Relaxed structures from a DFT study of interstitial O at the P core of the Lomer edge dislocation in GaP (F-43m)

They can include metastable forms and reference structures, such as a clean host or a free molecule. Learned potentials proposed many of the starting structures, and made any amorphous part.

The defect in the dipole's cell (Ga280OP280, charge -2), relaxed in r2SCAN:
561
Lattice="19.1433 -19.3605 -1.9294 19.1434 19.3605 1.9258 0 0 15.4207" pbc="T T T"
Ga 19.174 -17.298 -0.004
P 17.372 -15.863 -0.002
P 21.19 -15.918 -0.003
Ga 19.659 -11.771 -0.003
Ga 23.496 -11.804 -0.003
Ga 15.907 -11.675 -0.003
Ga 12.141 -11.52 -0.004
P 25.49 -10.458 -0.003
P 21.594 -10.388 -0.003
P 10.205 -10.262 -0.002
P 14.072 -10.269 -0.003
P 17.819 -10.339 -0.002
Ga 8.296 -6.42 -0.002
Ga 12.119 -6.419 -0.002
Ga 15.872 -6.313 -0.002
Ga 19.598 -6.219 -0.003
Ga 23.464 -6.201 -0.003
Ga 27.389 -6.182 -0.003
Ga 31.339 -6.204 -0.003
P 10.207 -5.164 -0.002
P 6.461 -5.028 -0.001
P 13.954 -5.028 -0.002
P 29.382 -4.85 -0.003
P 17.655 -4.843 -0.003
P 21.469 -4.826 -0.003
P 25.367 -4.776 -0.004
P 33.351 -4.782 -0.004
O 29.304 -1.906 -0.004
Ga 8.995 -1.192 -0.002
Ga 11.415 -1.193 -0.002
Ga 27.632 -1.007 -0.004
Ga 5.33 -0.79 -0.001
Ga 15.078 -0.789 -0.002
Ga 1.477 -0.711 -0.001
Ga 18.927 -0.702 -0.002
Ga 35.87 -0.655 -0.004
Ga 22.86 -0.59 -0.003
Ga 31.839 -0.63 -0.004
Ga 29.39 -3.078 1.633
P 18.797 -18.645 1.924
Ga 21.4 -14.551 1.925
Ga 17.587 -14.507 1.924
P 23.407 -13.202 1.925
P 19.545 -13.138 1.925
P 15.835 -12.997 1.927
Ga 10.206 -8.971 1.925
Ga 14.066 -8.975 1.925
Ga 17.825 -8.998 1.925
Ga 21.603 -8.995 1.924
Ga 25.486 -9.03 1.933
P 8.273 -7.709 1.926
P 12.14 -7.709 1.926
P 15.944 -7.63 1.925
P 19.689 -7.592 1.925
P 23.531 -7.615 1.925
P 27.41 -7.586 1.941
Ga 10.207 -3.884 1.926
Ga 6.579 -3.719 1.926
Ga 13.836 -3.718 1.926
Ga 17.461 -3.482 1.925
Ga 21.284 -3.438 1.919
Ga 25.189 -3.368 1.924
Ga 33.522 -3.378 1.929
P 8.452 -2.431 1.926
P 11.961 -2.432 1.926
P 4.925 -2.129 1.926
P 15.49 -2.129 1.925
P 19.272 -2.061 1.922
P 23.125 -2.015 1.908
P 35.59 -2.032 1.92
Ga 7.862 1.834 1.926
Ga 12.546 1.834 1.926
Ga 3.89 2.015 1.927
Ga 16.513 2.018 1.925
Ga 20.368 2.071 1.919
Ga 24.093 2.144 1.861
Ga 34.537 2.116 1.905
Ga 27.67 2.529 1.917
Ga 31.001 2.572 1.926
P 10.202 2.986 1.927
P 5.993 3.331 1.926
P 14.41 3.333 1.926
P 18.351 3.449 1.926
P 22.142 3.536 1.937
P 25.736 3.756 1.926
P 32.947 3.768 1.929
P 29.323 4.092 1.92
Ga 8.268 7.419 1.926
Ga 12.142 7.417 1.926
Ga 16.057 7.555 1.926
Ga 19.889 7.596 1.927
Ga 23.647 7.682 1.923
Ga 27.409 7.843 1.923
P 10.206 8.878 1.926
P 14.065 8.899 1.926
P 17.956 8.976 1.927
P 21.736 9.021 1.925
P 25.479 9.094 1.924
Ga 23.688 13.046 1.924
Ga 19.967 13.135 1.925
Ga 16.103 13.152 1.926
P 18.097 14.529 1.925
P 21.905 14.517 1.925
P 27.109 -1.992 2.039
P 31.647 -1.933 1.957
Ga 12.141 -11.519 3.85
Ga 27.425 -6.089 3.841
P 21.47 -4.824 3.847
P 25.351 -4.779 3.849
P 29.371 -4.615 3.76
Ga 18.944 -0.71 3.85
Ga 22.834 -0.666 3.843
Ga 35.878 -0.671 3.849
P 20.761 0.721 3.847
P 24.625 0.823 3.83
P 30.472 1.275 3.847
Ga 25.655 5.079 3.844
Ga 29.339 5.347 3.842
P 31.274 6.558 3.849
Ga 19.172 -17.301 3.853
P 17.371 -15.864 3.854
P 21.188 -15.919 3.853
Ga 19.659 -11.77 3.852
Ga 23.494 -11.806 3.855
Ga 15.908 -11.674 3.854
P 25.488 -10.463 3.858
P 21.593 -10.388 3.852
P 10.205 -10.26 3.853
P 14.072 -10.269 3.852
P 17.819 -10.339 3.854
Ga 8.295 -6.419 3.854
Ga 12.119 -6.419 3.853
Ga 15.872 -6.314 3.853
Ga 19.598 -6.218 3.851
Ga 23.457 -6.208 3.855
Ga 31.286 -6.105 3.851
P 10.207 -5.164 3.853
P 6.46 -5.027 3.854
P 13.954 -5.028 3.853
P 17.655 -4.843 3.852
P 33.352 -4.781 3.852
Ga 8.997 -1.191 3.854
Ga 11.418 -1.192 3.854
Ga 5.328 -0.79 3.854
Ga 15.087 -0.79 3.852
Ga 1.474 -0.713 3.854
Ga 26.729 -0.567 3.864
Ga 31.96 -0.579 3.858
P 7.428 0.515 3.854
P 12.983 0.515 3.853
P 3.525 0.667 3.854
P 16.887 0.669 3.851
P 34.067 0.8 3.852
P 28.224 1.276 3.854
Ga 10.204 4.454 3.855
Ga 6.153 4.716 3.855
Ga 14.255 4.716 3.855
Ga 18.15 4.812 3.854
Ga 21.95 4.871 3.86
Ga 33.042 5.086 3.853
P 8.245 5.97 3.855
P 12.161 5.97 3.855
P 16.143 6.16 3.856
P 19.996 6.236 3.86
P 23.718 6.363 3.854
P 27.413 6.565 3.852
Ga 10.209 10.324 3.857
Ga 14.075 10.322 3.865
Ga 17.954 10.364 3.855
Ga 21.734 10.36 3.853
Ga 25.489 10.386 3.852
P 16.027 11.744 3.855
P 23.612 11.731 3.853
P 12.158 11.765 3.875
P 19.87 11.767 3.854
Ga 18.291 15.908 3.851
Ga 22.101 15.876 3.852
P 20.289 17.297 3.852
Ga 29.346 -3.267 5.732
P 18.79 -18.647 5.78
Ga 21.398 -14.553 5.781
Ga 17.587 -14.506 5.78
P 23.406 -13.203 5.782
P 19.545 -13.138 5.78
P 15.833 -13 5.781
Ga 10.207 -8.971 5.781
Ga 14.065 -8.976 5.781
Ga 17.826 -8.997 5.78
Ga 21.601 -8.998 5.781
Ga 25.493 -9.016 5.778
Ga 29.348 -9.024 5.78
P 8.273 -7.708 5.782
P 12.14 -7.709 5.781
P 15.944 -7.631 5.781
P 19.69 -7.59 5.779
P 23.529 -7.616 5.781
P 27.42 -7.554 5.77
Ga 10.207 -3.884 5.781
Ga 6.577 -3.718 5.781
Ga 13.838 -3.718 5.781
Ga 17.467 -3.483 5.779
Ga 21.289 -3.45 5.777
Ga 25.224 -3.376 5.773
Ga 33.474 -3.378 5.774
P 8.451 -2.431 5.781
P 11.963 -2.432 5.781
P 4.92 -2.13 5.782
P 15.494 -2.13 5.78
P 19.282 -2.063 5.778
P 23.142 -2.029 5.776
P 35.56 -2.033 5.778
P 27.14 -1.928 5.779
P 31.554 -1.932 5.777
Ga 7.861 1.833 5.782
Ga 12.553 1.832 5.781
Ga 3.888 2.014 5.782
Ga 16.526 2.014 5.78
Ga 20.387 2.06 5.777
Ga 24.163 2.117 5.771
Ga 34.535 2.119 5.78
Ga 27.696 2.562 5.775
Ga 30.996 2.558 5.773
P 10.205 2.984 5.782
P 5.992 3.33 5.782
P 14.419 3.33 5.781
P 18.368 3.442 5.78
P 22.183 3.502 5.78
P 25.754 3.767 5.778
P 32.94 3.763 5.779
P 29.348 4.11 5.777
Ga 8.269 7.417 5.784
Ga 12.141 7.416 5.785
Ga 16.061 7.552 5.786
Ga 19.891 7.596 5.785
Ga 23.649 7.685 5.779
Ga 27.411 7.845 5.779
P 10.206 8.878 5.786
P 14.068 8.893 5.79
P 17.958 8.976 5.784
P 21.737 9.022 5.781
P 25.481 9.096 5.781
Ga 23.687 13.047 5.78
Ga 16.103 13.15 5.783
Ga 19.965 13.137 5.781
P 18.092 14.531 5.779
P 21.903 14.518 5.78
Ga 19.171 -17.302 7.708
P 17.371 -15.864 7.706
P 21.186 -15.92 7.707
Ga 19.658 -11.772 7.708
Ga 23.498 -11.801 7.707
Ga 15.908 -11.674 7.707
Ga 12.141 -11.519 7.712
P 25.494 -10.452 7.707
P 21.592 -10.39 7.707
P 10.205 -10.26 7.709
P 14.072 -10.269 7.709
P 17.819 -10.338 7.707
Ga 8.294 -6.419 7.709
Ga 12.119 -6.418 7.709
Ga 15.872 -6.313 7.708
Ga 19.597 -6.22 7.708
Ga 23.456 -6.207 7.707
Ga 27.386 -6.127 7.707
Ga 31.31 -6.129 7.707
P 10.207 -5.164 7.709
P 6.459 -5.027 7.709
P 13.954 -5.027 7.708
P 17.656 -4.842 7.708
P 21.469 -4.826 7.708
P 25.355 -4.772 7.707
P 33.343 -4.773 7.707
P 29.349 -4.651 7.707
Ga 8.997 -1.191 7.708
Ga 11.418 -1.192 7.709
Ga 5.325 -0.791 7.709
Ga 15.09 -0.791 7.708
Ga 1.469 -0.715 7.71
Ga 18.948 -0.714 7.708
Ga 22.835 -0.671 7.707
Ga 35.868 -0.672 7.706
Ga 26.775 -0.594 7.707
Ga 31.915 -0.593 7.707
P 7.427 0.514 7.709
P 12.986 0.513 7.708
P 3.522 0.666 7.71
P 16.892 0.667 7.708
P 20.768 0.716 7.707
P 24.651 0.793 7.707
P 34.048 0.787 7.706
P 28.225 1.284 7.707
P 30.468 1.284 7.707
Ga 10.205 4.452 7.71
Ga 6.153 4.715 7.71
Ga 14.258 4.714 7.709
Ga 18.158 4.806 7.709
Ga 21.967 4.854 7.708
Ga 25.657 5.082 7.707
Ga 33.038 5.082 7.707
Ga 29.348 5.353 7.707
P 8.246 5.968 7.711
P 12.163 5.967 7.711
P 16.149 6.155 7.711
P 20.008 6.225 7.708
P 23.721 6.363 7.707
P 27.417 6.565 7.707
P 31.28 6.564 7.707
Ga 14.064 10.338 7.71
Ga 17.952 10.366 7.709
Ga 21.733 10.362 7.708
Ga 25.489 10.388 7.707
P 16.025 11.746 7.71
P 23.611 11.733 7.708
P 12.141 11.798 7.705
P 19.867 11.768 7.708
Ga 18.271 15.907 7.707
Ga 22.093 15.876 7.707
P 20.276 17.295 7.707
P 18.796 -18.645 9.636
Ga 21.399 -14.552 9.634
Ga 17.586 -14.507 9.636
P 23.406 -13.203 9.632
P 19.545 -13.139 9.635
P 15.835 -12.997 9.634
Ga 10.206 -8.971 9.637
Ga 14.066 -8.975 9.637
Ga 17.825 -8.998 9.636
Ga 21.601 -8.998 9.634
Ga 25.493 -9.016 9.636
Ga 29.348 -9.024 9.634
P 8.272 -7.709 9.636
P 12.14 -7.709 9.636
P 15.944 -7.63 9.636
P 19.69 -7.591 9.636
P 23.529 -7.616 9.633
P 27.42 -7.554 9.644
Ga 10.207 -3.884 9.636
Ga 6.577 -3.718 9.636
Ga 13.838 -3.718 9.636
Ga 17.467 -3.483 9.636
Ga 21.29 -3.45 9.638
Ga 25.224 -3.376 9.641
Ga 33.474 -3.378 9.639
P 8.451 -2.431 9.636
P 11.963 -2.432 9.636
P 4.92 -2.13 9.637
P 15.494 -2.13 9.636
P 19.282 -2.063 9.637
P 23.142 -2.029 9.638
P 35.56 -2.034 9.635
P 27.14 -1.928 9.634
P 31.554 -1.932 9.636
Ga 7.861 1.832 9.636
Ga 12.553 1.831 9.636
Ga 3.888 2.013 9.637
Ga 16.526 2.013 9.636
Ga 20.387 2.059 9.639
Ga 24.163 2.117 9.644
Ga 34.535 2.119 9.632
Ga 27.697 2.562 9.638
Ga 30.996 2.558 9.641
P 10.204 2.983 9.636
P 5.991 3.329 9.636
P 14.42 3.329 9.636
P 18.37 3.44 9.636
P 22.183 3.502 9.635
P 25.754 3.766 9.636
P 32.94 3.763 9.634
P 29.348 4.11 9.636
Ga 8.269 7.421 9.636
Ga 12.14 7.42 9.636
Ga 16.057 7.556 9.635
Ga 19.891 7.595 9.631
Ga 23.648 7.685 9.635
Ga 27.41 7.845 9.635
P 10.204 8.884 9.636
P 14.062 8.902 9.636
P 17.958 8.975 9.633
P 21.736 9.022 9.634
P 25.48 9.096 9.634
Ga 23.685 13.048 9.635
Ga 19.962 13.138 9.636
Ga 16.099 13.153 9.636
P 18.088 14.532 9.636
P 21.9 14.518 9.635
Ga 29.346 -3.267 9.682
Ga 19.174 -17.298 11.564
P 17.372 -15.863 11.562
P 21.19 -15.918 11.562
Ga 19.659 -11.771 11.563
Ga 23.494 -11.806 11.559
Ga 15.907 -11.676 11.564
Ga 12.141 -11.52 11.565
P 25.488 -10.463 11.556
P 21.593 -10.389 11.562
P 10.204 -10.262 11.564
P 14.072 -10.269 11.564
P 17.818 -10.339 11.563
Ga 8.295 -6.419 11.564
Ga 12.119 -6.419 11.563
Ga 15.872 -6.313 11.563
Ga 19.598 -6.218 11.564
Ga 23.457 -6.209 11.559
Ga 27.425 -6.089 11.573
Ga 31.287 -6.105 11.562
P 10.207 -5.164 11.564
P 6.46 -5.028 11.564
P 13.954 -5.028 11.563
P 17.655 -4.842 11.564
P 21.469 -4.824 11.568
P 25.351 -4.779 11.565
P 33.352 -4.782 11.562
Ga 8.997 -1.192 11.564
Ga 11.417 -1.192 11.564
Ga 5.328 -0.791 11.564
Ga 15.087 -0.79 11.564
Ga 1.474 -0.713 11.565
Ga 18.944 -0.71 11.566
Ga 22.834 -0.666 11.572
Ga 35.877 -0.671 11.563
Ga 26.728 -0.567 11.55
Ga 31.961 -0.579 11.555
P 7.428 0.514 11.564
P 12.984 0.514 11.564
P 3.525 0.667 11.565
P 16.887 0.669 11.564
P 20.762 0.72 11.569
P 24.625 0.823 11.585
P 34.067 0.8 11.56
P 28.225 1.275 11.56
P 30.472 1.275 11.566
Ga 10.203 4.453 11.562
Ga 6.152 4.715 11.563
Ga 14.255 4.715 11.562
Ga 18.151 4.81 11.561
Ga 21.95 4.871 11.555
Ga 25.655 5.079 11.57
Ga 33.042 5.086 11.56
Ga 29.339 5.347 11.571
P 8.245 5.969 11.562
P 12.161 5.968 11.561
P 16.144 6.157 11.56
P 19.996 6.236 11.556
P 23.718 6.363 11.561
P 27.413 6.565 11.562
P 31.274 6.558 11.565
Ga 14.064 10.338 11.562
Ga 17.953 10.363 11.561
Ga 21.732 10.36 11.562
Ga 25.489 10.386 11.563
P 16.026 11.745 11.561
P 23.611 11.731 11.562
P 12.141 11.797 11.567
P 19.867 11.767 11.562
Ga 18.271 15.907 11.565
Ga 22.093 15.876 11.563
P 20.276 17.295 11.563
P 29.372 -4.614 11.654
P 27.11 -1.993 13.374
P 18.801 -18.644 13.491
Ga 21.4 -14.551 13.49
Ga 17.588 -14.507 13.49
P 23.407 -13.201 13.489
P 19.546 -13.138 13.49
P 15.833 -13 13.491
Ga 10.206 -8.972 13.491
Ga 14.066 -8.975 13.491
Ga 17.825 -8.998 13.491
Ga 21.603 -8.996 13.49
Ga 25.486 -9.03 13.481
P 8.272 -7.71 13.492
P 12.14 -7.71 13.491
P 15.944 -7.63 13.491
P 19.689 -7.592 13.491
P 23.531 -7.615 13.49
P 27.41 -7.586 13.473
Ga 10.207 -3.885 13.491
Ga 6.579 -3.719 13.491
Ga 13.836 -3.719 13.491
Ga 17.461 -3.482 13.491
Ga 21.283 -3.438 13.496
Ga 25.189 -3.368 13.49
Ga 33.523 -3.378 13.484
P 8.452 -2.432 13.491
P 11.961 -2.432 13.492
P 4.925 -2.129 13.492
P 15.49 -2.129 13.492
P 19.272 -2.061 13.494
P 23.124 -2.015 13.507
P 35.591 -2.032 13.493
P 31.648 -1.933 13.455
Ga 7.862 1.834 13.491
Ga 12.546 1.833 13.491
Ga 3.89 2.015 13.492
Ga 16.513 2.018 13.491
Ga 20.368 2.07 13.497
Ga 34.536 2.116 13.507
Ga 27.67 2.529 13.497
Ga 31.001 2.572 13.488
P 10.202 2.986 13.491
P 5.993 3.331 13.491
P 14.41 3.332 13.49
P 18.351 3.449 13.49
P 22.143 3.536 13.479
P 25.736 3.755 13.488
P 32.947 3.768 13.484
P 29.323 4.092 13.493
Ga 8.268 7.417 13.489
Ga 12.14 7.416 13.488
Ga 16.059 7.552 13.486
Ga 19.89 7.596 13.488
Ga 23.647 7.682 13.491
Ga 27.409 7.843 13.491
P 10.205 8.878 13.487
P 14.067 8.893 13.483
P 17.956 8.976 13.489
P 21.736 9.021 13.489
P 25.479 9.094 13.49
Ga 23.686 13.046 13.49
Ga 16.103 13.148 13.489
Ga 19.964 13.137 13.49
P 18.092 14.53 13.492
P 21.903 14.517 13.491
Ga 24.093 2.144 13.554
Ga 29.39 -3.079 13.78
P 7.429 0.516 15.419
P 12.977 0.516 15.419
P 3.528 0.668 15.42
P 16.872 0.672 15.418
P 20.735 0.725 15.418
P 34.044 0.787 15.416
P 24.636 0.866 15.418
P 28.25 1.254 15.417
P 30.493 1.312 15.417
Ga 10.203 4.455 15.419
Ga 6.153 4.716 15.419
Ga 14.252 4.717 15.418
Ga 18.146 4.813 15.418
Ga 21.945 4.871 15.418
Ga 25.657 5.073 15.417
Ga 33.038 5.082 15.417
Ga 29.34 5.344 15.417
P 8.245 5.97 15.419
P 12.16 5.97 15.418
P 16.14 6.161 15.418
P 19.992 6.238 15.418
P 23.718 6.359 15.418
P 27.412 6.563 15.417
P 31.273 6.556 15.417
Ga 10.208 10.324 15.416
Ga 14.074 10.322 15.408
Ga 17.954 10.364 15.418
Ga 21.733 10.359 15.417
Ga 25.489 10.385 15.417
P 16.027 11.743 15.418
P 23.611 11.731 15.417
P 12.158 11.765 15.398
P 19.869 11.766 15.418
Ga 18.291 15.908 15.42
Ga 22.101 15.875 15.418
P 20.289 17.296 15.419
